Relaxed point defects in Zr2InN (P63/mmc)

Each is one defect in a periodic cell, named by the atoms that it adds and removes. Nearby atoms may have rearranged, and its site needn't be the most stable one. Unless it was free, the lattice is the bulk crystal's, which may come from another functional.

One Zr vacancy (In18N18Zr35), relaxed in r2SCAN:
71
Lattice="-9.8686 0 0 4.9343 -8.5465 0 0 0 14.9148" pbc="T T T"
N -4.934 -2.846 0.002
N -6.576 -0.002 0.002
N -3.292 -0.002 0.002
Zr -1.649 -4.751 1.246
Zr 1.649 -4.751 1.246
Zr 0 -1.894 1.246
Zr -3.292 -7.596 1.252
Zr 0 -7.599 1.255
Zr 3.292 -7.596 1.252
Zr -4.934 -4.751 1.252
Zr -6.578 -1.898 1.255
Zr -3.291 -1.898 1.255
In -1.657 -6.654 3.745
In 1.657 -6.654 3.745
In -6.567 -3.805 3.745
In -3.302 -3.805 3.745
In 0 -3.798 3.68
In -8.224 -0.936 3.745
In -4.934 -0.95 3.735
In -1.645 -0.936 3.745
In -4.934 -6.647 3.755
Zr 0 -7.598 6.225
Zr -1.6 -4.722 6.176
Zr 1.6 -4.722 6.176
Zr 0 -1.95 6.176
Zr -6.578 -1.899 6.225
Zr -3.29 -1.899 6.225
Zr -3.332 -7.572 6.282
Zr 3.332 -7.572 6.282
Zr -4.934 -4.797 6.282
N -3.213 -5.654 7.421
N 3.213 -5.654 7.421
N 0 -0.088 7.421
N -1.663 -8.536 7.483
N 1.663 -8.536 7.483
N 0 -5.701 7.464
N -4.934 -2.87 7.483
N -8.221 -2.847 7.464
N -1.648 -2.847 7.464
Zr -1.679 -6.628 8.681
Zr 1.679 -6.628 8.681
Zr -6.578 -3.838 8.681
Zr -3.29 -3.838 8.681
Zr 0 -3.798 8.704
Zr -8.257 -0.929 8.681
Zr -4.934 -0.95 8.694
Zr -1.611 -0.929 8.681
In -3.307 -7.587 11.139
In 3.307 -7.587 11.139
In -4.934 -4.768 11.139
In 0 -7.599 11.179
In -1.66 -4.757 11.178
In 1.66 -4.757 11.178
In -6.577 -1.898 11.179
In -3.292 -1.898 11.179
In 0 -1.882 11.178
Zr -4.934 -6.647 13.661
Zr -1.649 -6.649 13.667
Zr 1.649 -6.649 13.667
Zr -6.575 -3.801 13.667
Zr -3.294 -3.801 13.667
Zr 0 -3.798 13.654
Zr -8.224 -0.945 13.667
Zr -4.934 -0.95 13.652
Zr -1.644 -0.945 13.667
N -3.29 -5.698 14.909
N 0 -5.696 14.907
N 3.29 -5.698 14.909
N -1.643 -2.85 14.907
N 1.643 -2.85 14.907
N 0 0.001 14.909

One In vacancy (In17N18Zr36, net moment 1.6 μB), relaxed in r2SCAN:
71
Lattice="-9.8686 0 0 4.9343 -8.5465 0 0 0 14.9148" pbc="T T T"
N -1.657 -8.539 0.027
N 1.657 -8.539 0.027
N -3.284 -5.694 -0.001
N 0 -5.695 0.01
N 3.284 -5.694 -0.001
N -4.934 -2.863 0.027
N -1.643 -2.85 0.01
N 1.643 -2.85 0.01
N 0 -0.007 -0.001
Zr -3.295 -7.594 1.245
Zr 3.295 -7.594 1.245
Zr -4.934 -4.754 1.245
Zr 0 -7.59 1.259
Zr -1.651 -4.751 1.256
Zr 1.651 -4.751 1.256
Zr -6.585 -1.903 1.259
Zr -3.284 -1.903 1.259
Zr 0 -1.892 1.256
In -1.737 -6.645 3.729
In 1.737 -6.645 3.729
In -6.535 -3.88 3.729
In -3.334 -3.88 3.729
In 0 -3.798 3.729
In -8.272 -0.871 3.729
In -4.934 -0.95 3.729
In -1.596 -0.871 3.729
Zr -3.295 -7.594 6.212
Zr 0 -7.59 6.198
Zr 3.295 -7.594 6.212
Zr -4.934 -4.754 6.212
Zr -1.651 -4.751 6.202
Zr 1.651 -4.751 6.202
Zr -6.585 -1.903 6.198
Zr -3.284 -1.903 6.198
Zr 0 -1.892 6.202
N -1.657 -8.539 7.431
N 1.657 -8.539 7.431
N 0 -5.695 7.447
N -4.934 -2.863 7.431
N -1.643 -2.85 7.447
N 1.643 -2.85 7.447
N -3.284 -5.694 7.458
N 3.284 -5.694 7.458
N 0 -0.007 7.458
Zr -4.934 -6.647 8.697
Zr -1.643 -6.648 8.701
Zr 1.643 -6.648 8.701
Zr -6.579 -3.796 8.701
Zr -3.29 -3.796 8.701
Zr 0 -3.798 8.7
Zr -8.222 -0.951 8.701
Zr -1.647 -0.951 8.701
Zr -4.934 -0.95 8.691
In -3.289 -7.597 11.186
In 0 -7.604 11.186
In 3.289 -7.597 11.186
In -4.934 -4.748 11.186
In -1.641 -4.746 11.186
In 1.641 -4.746 11.186
In -6.573 -1.896 11.186
In -3.296 -1.896 11.186
In 0 -1.903 11.186
Zr -4.934 -6.647 13.675
Zr -1.643 -6.648 13.671
Zr 1.643 -6.648 13.671
Zr -6.579 -3.796 13.671
Zr -3.29 -3.796 13.671
Zr 0 -3.798 13.672
Zr -8.222 -0.951 13.671
Zr -1.647 -0.951 13.671
Zr -4.934 -0.95 13.681
